Relaxed structures from a DFT study of these cases:
- an O vacancy near the interface of amorphous Al2O3 on amorphous InGaZnO4
- an O vacancy with added S near the interface of amorphous Al2O3 on amorphous InGaZnO4

They can include metastable forms and reference structures, such as a clean host or a free molecule. Learned potentials proposed many of the starting structures, and made any amorphous part.

A periodic cell (Al52Ga20In20O157SZn20, charge +4), relaxed in r2SCAN:
270
Lattice="11 0 0 0 11 0 0 0 25.6374" pbc="T T T"
O 7.56 9.494 0.226
Ga 8.31 3.747 0.296
O 0.266 9.928 0.255
In 2.596 3.953 0.501
O 5.679 7.198 0.643
Zn 6.991 0.277 0.72
Zn 3.572 0.518 0.677
Ga 5.712 5.316 1.045
In 9.394 9.098 1.022
O 8.983 5.318 1.086
In 10.944 6.155 1.15
In 3.576 7.505 1.103
O 5.872 3.259 1.164
O 1.394 7.727 1.172
O 3.861 5.367 1.401
O 9.105 2.652 1.598
Zn 10.996 2.925 1.629
O 3.15 2.185 1.677
O 3.276 9.889 1.717
O 0.444 0.997 1.755
Zn 1.41 9.643 1.857
O 0.93 4.502 2.182
O 5.766 0.296 2.395
O 8.705 10.672 2.392
Ga 5.664 2.138 2.526
O 9.569 7.573 2.531
O 6.393 5.618 2.847
Zn 8.423 5.837 2.901
Ga 10.281 0.371 3
O 4.276 7.742 3.112
Ga 2.801 2.044 3.448
Zn 8.767 2.943 3.449
O 0.27 9.764 3.472
In 4.201 9.928 3.571
O 7.066 2.172 3.771
Zn 4.894 4.776 3.836
O 0.943 6.75 3.758
O 4.539 2.76 3.894
Ga 1.262 4.916 3.967
Ga 10.617 8.017 3.982
In 7.299 10.957 4.059
O 9.356 4.573 4.241
Zn 2.78 7.168 4.181
In 6.025 7.377 4.267
O 10.024 1.503 4.435
O 1.605 3.053 4.352
O 2.875 0.486 4.454
O 3.147 5.257 4.561
O 5.939 9.454 4.579
O 7.915 6.949 4.994
Zn 1.422 10.18 4.988
O 2.828 8.875 5.088
Ga 5.811 2.537 5.382
O 8.651 10.037 5.417
O 6.16 4.36 5.455
Zn 0.06 2.952 5.562
O 10.62 8.182 5.809
O 6.707 1.039 5.93
O 0.787 4.893 5.924
In 8.27 5.04 5.92
O 5.074 6.908 6.126
In 2.75 4.059 6.297
In 9.662 0.547 6.353
O 4.228 2.43 6.545
Zn 2.849 0.941 6.555
In 8.608 8.249 6.571
Zn 0.242 6.538 6.711
O 0.668 10.76 6.683
In 3.759 8.285 6.847
O 9.741 2.611 7.01
O 1.559 2.452 7.072
Zn 5.669 5.395 7.206
O 4.16 10.447 7.173
O 9.351 6.326 7.385
In 6.342 10.83 7.517
O 1.682 7.672 7.609
O 7.39 4.423 7.758
O 7.038 8.88 7.836
Ga 0.719 9.27 7.769
O 3.956 4.602 7.968
O 8.421 0.426 8.086
In 8.047 2.543 8.445
Ga 4.367 2.589 8.444
O 6.053 1.787 8.627
In 0.231 3 8.606
O 10.077 9.057 8.655
O 4.071 8.37 8.941
Zn 8.507 5.498 8.998
Ga 3.76 10.309 9.019
O 3.263 1.171 9.129
O 1.859 9.819 9.234
O 5.884 6.108 9.29
In 6.141 8.141 9.537
O 9.426 3.782 9.58
Zn 2.221 7.75 9.633
Ga 4.339 5.225 9.729
O 10.787 1.305 9.865
O 5.514 10.329 9.886
In 9.306 10.819 9.873
Zn 1.527 0.521 10.05
O 1.565 3.832 9.97
O 4.419 3.4 10.181
O 8.373 7.035 10.233
Ga 10.02 7.906 10.154
O 0.541 6.958 10.411
Zn 6.125 1.275 10.512
O 8.061 1.415 10.611
O 3.286 6.389 10.719
Ga 2.846 2.892 11.037
O 9.79 9.373 11.33
In 9.57 2.59 11.435
In 1.132 5.279 11.518
O 2.147 1.33 11.677
O 3.19 9.147 11.773
Zn 4.772 10.253 11.825
Zn 7.716 6.599 12
Ga 4.173 7.445 11.984
O 5.784 8.439 12.068
O 5.233 1.07 12.191
O 2.825 4.176 12.321
S 6.192 4.296 12.331
O 5.795 5.858 12.323
O 10.636 4.027 12.358
O 7.87 4.509 12.405
O 10.184 1.118 12.885
Ga 1.035 1.205 13.128
Ga 9.842 9.013 13.15
O 8.27 7.915 13.288
O 0.552 8.206 13.43
Ga 2.242 9.083 13.361
O 3.327 7.169 13.554
Ga 6.133 1.253 13.728
Zn 3.384 5.131 13.746
O 1.003 5.542 13.739
Ga 6.625 8.595 13.84
O 7.673 2.224 13.956
O 1.566 10.709 13.983
Al 0.15 4.034 14.108
Al 7.969 3.982 14.164
O 1.113 2.58 14.287
O 6.431 10.395 14.259
Al 0.701 6.956 14.707
O 9.57 9.952 14.67
In 9.369 1.054 14.893
O 9.548 3.818 14.876
O 7.464 5.505 14.974
O 3.17 9.184 15.045
O 5.758 7.641 15.247
O 5.371 1.451 15.437
O 4.149 5.692 15.429
Al 3.692 7.514 15.432
O 10.21 7.193 15.581
Al 2.058 10.405 15.741
O 3.095 3.462 15.826
Al 5.865 5.738 15.828
O 2.01 6.796 15.84
Al 6.262 10.991 15.99
Al 1.442 2.518 16.092
O 0.692 4.276 16.123
Al 8.639 6.482 16.062
Al 9.884 8.956 16.143
O 2.323 1.021 16.305
Al 2.405 5.062 16.255
O 7.95 0.302 16.355
O 10.608 1.894 16.443
Al 4.607 2.767 16.424
O 8.216 8.237 16.364
O 0.551 9.611 16.386
O 5.846 4.068 16.607
Al 9.893 3.584 16.737
O 5.535 9.699 16.861
Al 6.566 8.212 16.994
O 8.955 5.134 17.172
O 8.145 2.806 17.256
O 6.701 6.372 17.338
O 3.99 7.637 17.352
Al 7.318 4.311 17.611
O 2.774 10.143 17.638
Al 7.98 1.186 17.887
Al 4.211 9.276 17.938
O 4.328 1.985 17.951
O 2.564 5.2 17.978
O 1.576 2.593 18.08
Al 1.023 9.576 18.113
Al 2.674 1.069 18.173
Al 2.769 6.874 18.441
O 10.354 3.503 18.544
O 10.206 9.092 18.526
O 6.495 0.533 18.6
O 1.415 7.955 18.622
Al 10.952 1.794 18.733
O 0.941 0.21 18.838
O 9.4 0.829 18.831
Al 1.183 4.296 18.75
O 6.787 8.472 18.751
O 0.14 5.744 18.889
Al 7.241 6.762 19.2
O 7.489 4.745 19.317
Al 9.484 5.046 19.261
O 8.976 6.829 19.344
Al 10.727 7.429 19.307
Al 5.149 1.511 19.495
O 4.583 9.322 19.681
Al 9.514 10.279 19.681
Al 6.409 9.936 19.845
O 3.398 0.858 19.88
O 3.491 6.741 20.035
O 1.893 4.252 20.423
O 5.974 6.373 20.374
O 0.51 1.912 20.484
O 6.031 2.796 20.46
O 8.025 10.18 20.526
Al 1.014 0.188 20.754
Al 6.166 4.609 20.821
Al 4.883 7.743 20.828
O 5.623 0.345 20.88
O 2.099 9.757 20.859
O 9.805 4.708 20.972
O 0.14 7.465 21.029
Al 3.791 10.453 20.991
Al 2.978 5.474 21.144
O 10.491 10.345 21.095
Al 1.324 2.992 21.547
O 6.251 8.773 21.482
O 4.41 4.554 21.665
Al 6.637 1.657 21.838
Al 1.691 8.179 21.806
Al 0.091 5.782 21.866
O 3.64 8.294 22.047
O 1.857 6.299 22.225
Al 7.63 9.625 22.17
O 8.296 2.346 22.263
O 7.215 4.856 22.31
Al 8.897 4.195 22.418
O 2.719 2.449 22.539
O 1.027 0.471 22.558
O 0.461 3.99 22.674
O 3.909 10.955 22.778
Al 4.17 3.358 22.945
Al 10.636 10.243 22.897
O 7.026 0.113 23.032
O 9.097 9.085 23.016
O 5.634 2.383 23.145
O 9.802 5.934 23.123
Al 2.499 0.846 23.336
O 0.799 8.868 23.3
O 5.046 6.469 23.572
Al 6.597 5.778 23.701
Al 4.157 7.935 23.672
Al 9.294 7.462 23.779
Al 5.386 10.854 23.773
Al 8.724 1.718 23.882
O 10.029 0.544 24.206
O 9.341 3.537 24.227
O 7.593 7.181 24.206
O 5.369 9.148 24.268
Al 0.12 3.954 24.363
O 4.087 3.492 24.709
O 2.849 8.072 24.818
O 2.166 0.517 24.992
Al 5.74 2.654 25.027
Al 1.06 8.408 25.033
O 6.711 4.627 25.088
O 7.523 1.965 25.194
O 1.027 5.172 25.232
O 10.287 7.669 25.244
Al 6.559 8.234 25.203
O 5.227 0.823 25.272
O 0.641 2.597 25.365
Al 0.463 0.761 25.509

A periodic cell (Al52Ga20In20O157SZn20, charge +4), relaxed in r2SCAN:
270
Lattice="11 0 0 0 11 0 0 0 25.6374" pbc="T T T"
Ga 8.304 3.758 0.299
O 7.537 9.505 0.255
O 0.261 9.939 0.27
In 2.598 3.952 0.538
Zn 6.936 0.287 0.717
Zn 3.551 0.523 0.699
O 5.678 7.212 0.667
In 9.388 9.108 1.012
Ga 5.707 5.325 1.058
In 3.576 7.522 1.12
O 5.841 3.273 1.171
O 9.005 5.291 1.167
In 10.962 6.156 1.175
O 1.396 7.737 1.181
O 3.854 5.382 1.429
O 9.116 2.629 1.566
Zn 0 2.936 1.654
O 0.467 1.006 1.777
O 3.202 2.178 1.778
O 3.28 9.905 1.757
Zn 1.416 9.65 1.86
O 0.974 4.482 2.238
O 5.756 0.325 2.408
O 8.742 10.646 2.432
Ga 5.537 2.162 2.533
O 9.635 7.575 2.511
O 6.405 5.626 2.856
Zn 8.431 5.898 2.938
Ga 10.316 0.364 3.024
O 4.308 7.771 3.127
Zn 8.691 2.951 3.371
O 0.326 9.771 3.509
Ga 2.775 2.059 3.554
In 4.251 9.952 3.593
O 6.997 2.237 3.748
O 1.017 6.748 3.786
Zn 4.908 4.82 3.874
O 4.508 2.801 3.978
Ga 1.373 4.914 4.016
Ga 10.673 8.004 3.969
In 7.353 0.039 4.065
In 6.097 7.441 4.23
Zn 2.85 7.186 4.252
O 9.961 1.49 4.432
O 9.39 4.444 4.352
O 2.928 0.49 4.549
O 1.572 3.034 4.501
O 3.183 5.267 4.643
O 6.013 9.515 4.582
O 8.027 6.95 4.871
Zn 1.496 10.092 5.026
O 2.959 8.873 5.184
Ga 5.843 2.596 5.402
Zn 10.752 3.222 5.389
O 6.167 4.43 5.48
O 8.625 10.092 5.526
O 10.65 8.202 5.782
O 6.739 1.093 5.919
In 8.221 5.086 5.931
O 0.796 4.909 5.982
O 5.302 7.038 6.13
In 9.823 0.54 6.381
In 2.739 4.091 6.459
Zn 2.892 0.907 6.593
In 8.656 8.255 6.568
O 4.353 2.538 6.672
Zn 0.272 6.58 6.713
O 0.832 10.776 6.724
In 3.848 8.203 6.959
O 9.925 2.575 7.058
Zn 5.657 5.45 7.225
O 9.338 6.332 7.359
O 4.245 10.438 7.398
In 6.49 10.725 7.386
O 1.938 2.435 7.483
O 1.721 7.704 7.605
O 7.418 4.331 7.761
O 3.719 5.349 7.807
O 7.106 8.822 7.908
Ga 0.841 9.329 7.872
O 8.534 0.401 8.075
In 8.127 2.484 8.45
Ga 4.483 2.23 8.487
O 10.152 9.08 8.623
O 6.172 1.525 8.668
In 0.337 2.933 8.711
Zn 8.529 5.449 8.977
O 4.156 8.234 9.067
O 5.934 6.011 9.332
Ga 3.947 10.155 9.28
O 1.984 9.716 9.361
O 3.499 1.031 9.555
O 9.52 3.784 9.598
Ga 4.261 5.292 9.573
Zn 2.255 7.629 9.579
In 6.298 8.029 9.678
O 10.977 1.167 9.755
O 4.392 3.461 9.869
In 9.413 10.873 9.901
Ga 10.017 7.927 10.093
Zn 1.619 0.369 10.218
O 1.695 3.789 10.159
O 8.401 7.023 10.18
O 0.527 6.941 10.317
O 5.636 10.072 10.258
Zn 6.304 0.953 10.544
O 8.159 1.466 10.573
Ga 3.032 2.687 10.943
O 3.222 6.25 10.858
O 9.84 9.37 11.3
In 1.075 5.307 11.435
In 9.294 2.874 11.599
O 2.147 1.325 11.782
O 3.405 9.223 11.924
Zn 7.84 6.354 11.955
Ga 4.123 7.449 12.008
O 5.96 7.663 12
O 5.261 1.199 12.122
O 7.989 4.511 12.335
Zn 4.959 10.327 12.311
O 10.764 4.046 12.385
O 3.665 3.773 12.497
S 5.305 4.051 12.485
O 10.105 1.26 12.871
Ga 0.946 1.225 13.142
Ga 9.853 8.953 13.105
O 8.36 7.796 13.193
O 0.582 8.152 13.367
Ga 2.255 9.102 13.397
O 5.362 5.226 13.511
Ga 5.912 2.06 13.577
O 3.301 7.21 13.606
O 1.239 5.489 13.685
Ga 6.665 8.3 13.737
O 7.676 2.401 13.945
Zn 3.247 5.197 13.872
O 6.187 10.08 13.917
O 1.463 10.693 13.985
Al 0.233 4.042 14.143
Al 8.094 4.149 14.05
O 1.205 2.605 14.266
O 9.55 9.951 14.587
Al 0.729 6.925 14.666
In 9.268 1.082 14.832
O 9.615 3.903 14.851
O 7.539 5.572 14.946
O 3.131 9.221 15.086
O 5.253 1.451 15.214
O 5.745 7.564 15.212
O 10.199 7.17 15.484
Al 3.642 7.546 15.515
Al 6.126 10.894 15.543
Al 5.826 5.686 15.637
O 4.045 5.764 15.647
O 3.095 3.485 15.836
Al 1.991 10.424 15.755
O 1.94 6.838 15.885
Al 9.874 8.937 16.033
O 7.745 0.327 16.139
Al 1.444 2.542 16.086
O 0.721 4.309 16.088
Al 8.639 6.48 16.076
O 2.304 1.035 16.295
Al 2.429 5.096 16.331
O 8.221 8.24 16.341
O 10.583 1.911 16.357
Al 4.595 2.731 16.37
O 5.86 4.019 16.44
O 0.493 9.619 16.402
Al 9.853 3.571 16.712
O 5.523 9.737 16.718
Al 6.531 8.204 16.919
O 8.111 2.787 17.207
O 8.952 5.122 17.169
O 6.69 6.337 17.272
O 3.966 7.714 17.385
Al 7.278 4.321 17.533
Al 7.879 1.126 17.747
O 2.743 10.167 17.651
O 4.343 1.96 17.907
Al 4.239 9.364 17.898
O 2.523 5.232 18.047
O 1.547 2.604 18.067
Al 0.98 9.572 18.136
Al 2.652 1.079 18.165
O 10.321 3.492 18.521
Al 2.761 6.92 18.467
O 6.482 0.502 18.633
O 1.383 7.957 18.647
O 10.197 9.087 18.592
O 9.341 0.788 18.695
Al 10.901 1.786 18.717
O 6.715 8.478 18.685
O 0.903 0.221 18.841
Al 1.139 4.305 18.775
O 0.087 5.742 18.906
Al 7.184 6.757 19.13
Al 9.426 5.042 19.24
O 7.434 4.729 19.265
O 8.919 6.828 19.322
Al 10.679 7.432 19.322
Al 5.148 1.513 19.483
O 4.563 9.362 19.667
Al 9.48 10.302 19.668
Al 6.39 9.952 19.822
O 3.381 0.894 19.868
O 3.469 6.762 20.058
O 5.95 6.383 20.349
O 1.854 4.256 20.445
O 0.463 1.928 20.474
O 6.002 2.806 20.466
O 7.999 10.175 20.52
Al 0.98 0.206 20.754
Al 6.148 4.622 20.801
Al 4.863 7.762 20.814
O 5.593 0.359 20.897
O 2.075 9.783 20.869
O 9.763 4.712 20.961
O 0.102 7.475 21.045
Al 3.774 10.487 20.98
O 10.443 10.397 21.101
Al 2.95 5.483 21.151
O 6.227 8.778 21.475
Al 1.286 2.989 21.557
O 4.387 4.573 21.674
Al 6.609 1.672 21.84
Al 1.669 8.19 21.806
Al 0.058 5.785 21.856
O 3.619 8.299 22.052
O 1.824 6.305 22.231
Al 7.607 9.631 22.162
O 8.272 2.358 22.279
O 7.191 4.866 22.308
Al 8.876 4.202 22.419
O 1 0.502 22.563
O 2.692 2.466 22.552
O 0.414 3.985 22.683
O 3.883 10.965 22.782
Al 10.61 10.263 22.897
O 7.009 0.121 23.037
Al 4.146 3.374 22.951
O 9.075 9.099 23.021
O 9.776 5.936 23.124
O 5.609 2.396 23.156
Al 2.478 0.858 23.342
O 0.782 8.892 23.304
O 5.034 6.479 23.613
Al 6.589 5.789 23.705
Al 4.143 7.946 23.674
Al 9.285 7.473 23.775
Al 5.363 10.864 23.768
Al 8.696 1.72 23.894
O 10.011 0.555 24.227
O 7.586 7.192 24.219
O 9.326 3.543 24.251
O 5.356 9.16 24.273
Al 0.108 3.956 24.378
O 4.066 3.499 24.724
O 2.841 8.091 24.83
O 2.156 0.534 25.006
Al 5.718 2.659 25.035
Al 1.05 8.418 25.034
O 6.718 4.648 25.107
O 7.493 1.972 25.204
O 10.282 7.671 25.245
Al 6.545 8.243 25.209
O 5.196 0.829 25.276
O 1.018 5.165 25.262
O 0.643 2.607 25.39
Al 0.451 0.771 25.521

A periodic cell (Al52Ga20In20O157SZn20, charge +3, net moment 1 μB), relaxed in r2SCAN:
270
Lattice="11 0 0 0 11 0 0 0 25.6374" pbc="T T T"
O 7.565 9.486 0.23
Ga 8.303 3.749 0.308
O 0.267 9.918 0.256
In 2.587 3.945 0.513
Zn 6.971 0.262 0.719
Zn 3.562 0.524 0.691
O 5.687 7.191 0.651
In 9.398 9.088 1.042
Ga 5.701 5.308 1.062
O 8.978 5.323 1.088
In 3.579 7.511 1.103
O 5.862 3.246 1.175
In 10.948 6.147 1.161
O 1.394 7.72 1.162
O 3.849 5.375 1.374
O 9.093 2.657 1.609
Zn 10.99 2.907 1.637
O 3.116 2.182 1.681
O 3.294 9.868 1.704
O 0.424 0.982 1.755
Zn 1.424 9.635 1.856
O 0.928 4.486 2.184
O 5.79 0.29 2.394
O 8.73 10.64 2.427
O 9.588 7.56 2.543
Ga 5.719 2.129 2.553
O 6.395 5.595 2.86
Zn 8.432 5.823 2.917
Ga 10.305 0.344 3.037
O 4.289 7.726 3.112
Ga 2.822 2.027 3.465
Zn 8.797 2.92 3.479
O 0.308 9.747 3.485
In 4.218 9.912 3.575
O 0.97 6.733 3.737
O 7.1 2.143 3.806
O 4.562 2.736 3.898
Zn 4.933 4.748 3.903
Ga 1.279 4.896 3.971
Ga 10.65 8 3.993
In 7.323 10.939 4.094
O 9.356 4.571 4.244
Zn 2.806 7.143 4.196
In 6.035 7.355 4.282
O 2.906 0.455 4.424
O 1.613 3.036 4.359
O 10.048 1.487 4.46
O 3.165 5.23 4.57
O 5.968 9.425 4.556
O 7.922 6.936 5.022
Zn 1.479 10.179 4.997
O 2.856 8.843 5.103
Ga 5.781 2.493 5.428
O 6.171 4.312 5.492
O 8.678 10.045 5.467
Zn 0.082 2.944 5.603
O 10.637 8.168 5.812
O 6.661 0.983 5.944
O 0.803 4.899 5.914
In 8.287 5.023 5.94
O 5.073 6.855 6.13
In 2.755 4.043 6.319
In 9.696 0.552 6.409
O 4.197 2.407 6.563
In 8.629 8.246 6.606
Zn 2.805 0.925 6.743
Zn 0.261 6.532 6.731
O 0.725 10.762 6.69
In 3.786 8.251 6.872
O 9.718 2.631 7.018
O 1.517 2.482 7.098
O 4.188 10.39 7.176
Zn 5.686 5.383 7.258
O 9.376 6.318 7.397
O 1.699 7.66 7.619
In 6.354 10.799 7.567
O 7.402 4.44 7.779
Ga 0.737 9.264 7.78
O 7.038 8.835 7.876
O 3.978 4.546 8.009
O 8.411 0.43 8.113
Ga 4.364 2.605 8.492
In 8.051 2.556 8.471
O 6.047 1.815 8.639
O 10.075 9.076 8.625
In 0.226 3.045 8.671
O 3.252 1.133 8.997
Zn 8.52 5.518 9.015
O 4.109 8.33 8.968
Ga 3.787 10.254 9.023
O 1.884 9.801 9.234
O 5.86 6.062 9.338
O 9.429 3.818 9.597
In 6.188 8.088 9.626
O 10.85 1.27 9.744
Zn 2.214 7.754 9.654
Ga 4.306 5.205 9.773
O 1.636 3.973 9.897
O 5.528 10.334 9.889
In 9.332 10.9 9.918
Zn 1.579 0.54 10.019
Ga 9.973 7.948 10.133
O 8.331 7.06 10.239
O 4.407 3.389 10.296
O 0.488 6.991 10.401
Zn 6.107 1.267 10.516
O 8.041 1.485 10.591
O 3.239 6.377 10.721
Ga 2.74 3.014 11.106
O 9.745 9.407 11.311
In 1.055 5.337 11.545
O 2.173 1.365 11.649
In 9.346 2.78 11.561
O 3.146 9.153 11.73
Zn 4.733 10.217 11.813
Ga 4.075 7.402 12.026
O 5.716 8.364 12.043
Zn 7.965 6.329 12.053
O 5.223 1.023 12.19
O 0.065 3.573 12.236
O 5.755 5.716 12.33
O 2.679 4.284 12.411
O 8.425 4.538 12.411
O 10.102 1.094 12.856
Ga 0.955 1.248 13.033
S 5.694 4.308 13.019
Ga 9.798 9.042 13.132
O 8.264 7.879 13.221
Ga 2.22 9.088 13.35
O 0.499 8.271 13.426
O 0.472 5.605 13.62
O 3.166 7.254 13.553
Ga 6.175 1.183 13.691
Ga 6.618 8.523 13.77
O 7.66 2.218 13.889
O 1.558 10.754 13.925
Al 0.13 3.941 14.023
Al 7.994 4.018 14.032
Zn 3.599 4.322 13.991
O 6.438 10.337 14.227
O 1.125 2.514 14.331
Al 0.607 6.967 14.647
O 9.515 9.966 14.662
In 9.358 1.082 14.872
O 9.544 3.671 14.853
O 7.495 5.512 14.97
O 3.131 9.209 15.078
O 5.747 7.615 15.207
O 5.385 1.416 15.409
O 4.109 5.704 15.434
Al 3.598 7.489 15.359
O 10.195 7.25 15.633
O 3.155 3.45 15.748
Al 2.011 10.445 15.681
Al 5.845 5.748 15.797
O 1.926 6.758 15.765
Al 6.268 10.941 15.945
Al 1.403 2.484 16.111
O 0.723 4.246 16.1
Al 8.637 6.503 16.056
Al 9.85 8.991 16.138
Al 2.39 5.084 16.223
O 7.935 0.308 16.343
O 2.349 1.027 16.311
Al 4.654 2.719 16.425
O 8.18 8.253 16.362
O 0.515 9.678 16.379
O 10.609 1.863 16.502
O 5.842 4.059 16.569
Al 9.876 3.565 16.713
O 5.521 9.688 16.85
Al 6.532 8.194 16.973
O 8.961 5.129 17.143
O 8.133 2.804 17.265
O 6.682 6.355 17.325
O 3.939 7.632 17.32
Al 7.315 4.323 17.574
O 2.759 10.161 17.674
Al 7.959 1.18 17.88
O 2.552 5.194 17.949
Al 4.183 9.264 17.91
O 4.332 1.986 17.957
O 1.59 2.591 18.072
Al 1.013 9.587 18.093
Al 2.674 1.053 18.176
Al 2.748 6.869 18.426
O 10.357 3.507 18.526
O 10.192 9.097 18.523
O 6.486 0.519 18.611
O 1.395 7.956 18.594
Al 10.934 1.785 18.699
Al 1.175 4.29 18.734
O 6.755 8.452 18.739
O 0.918 0.21 18.842
O 9.374 0.83 18.836
O 0.14 5.742 18.893
Al 9.479 5.041 19.241
Al 7.225 6.748 19.182
O 7.477 4.743 19.293
O 8.964 6.823 19.318
Al 10.714 7.432 19.287
Al 5.147 1.503 19.501
O 4.567 9.315 19.667
Al 9.501 10.28 19.678
Al 6.393 9.925 19.829
O 3.392 0.866 19.886
O 3.474 6.732 20.018
O 1.888 4.244 20.411
O 5.961 6.362 20.366
O 0.494 1.916 20.469
O 6.029 2.788 20.466
O 8.01 10.155 20.517
Al 0.995 0.191 20.748
Al 6.16 4.602 20.816
Al 4.869 7.739 20.807
O 5.611 0.334 20.883
O 2.085 9.759 20.861
O 9.786 4.708 20.959
O 0.127 7.47 21.013
Al 3.78 10.451 20.983
Al 2.966 5.468 21.134
O 10.472 10.349 21.097
Al 1.311 2.988 21.537
O 6.232 8.761 21.476
O 4.398 4.548 21.662
Al 6.629 1.647 21.845
Al 0.072 5.784 21.848
Al 1.677 8.178 21.8
O 3.628 8.276 22.038
O 1.838 6.292 22.209
Al 7.613 9.612 22.162
O 8.289 2.338 22.27
O 7.206 4.849 22.309
Al 8.892 4.192 22.415
O 2.706 2.449 22.538
O 1.013 0.474 22.555
O 0.438 3.98 22.666
O 3.895 10.945 22.776
Al 4.16 3.353 22.947
Al 10.622 10.241 22.897
O 7.009 0.1 23.026
O 9.082 9.079 23.013
O 5.624 2.379 23.147
O 9.79 5.936 23.11
Al 2.486 0.843 23.335
O 0.785 8.864 23.296
O 5.036 6.454 23.578
Al 6.589 5.767 23.707
Al 4.153 7.923 23.665
Al 9.286 7.459 23.781
Al 5.372 10.843 23.772
Al 8.722 1.721 23.892
O 10.018 0.536 24.208
O 9.331 3.539 24.23
O 7.585 7.171 24.206
O 5.367 9.135 24.266
Al 0.114 3.944 24.36
O 4.077 3.478 24.712
O 2.844 8.068 24.808
O 2.159 0.514 24.992
Al 5.731 2.645 25.035
Al 1.054 8.4 25.031
O 6.701 4.617 25.096
O 7.515 1.956 25.198
O 1.018 5.161 25.231
O 10.279 7.662 25.244
Al 6.56 8.227 25.208
O 5.215 0.813 25.269
O 0.623 2.585 25.363
Al 0.455 0.75 25.515
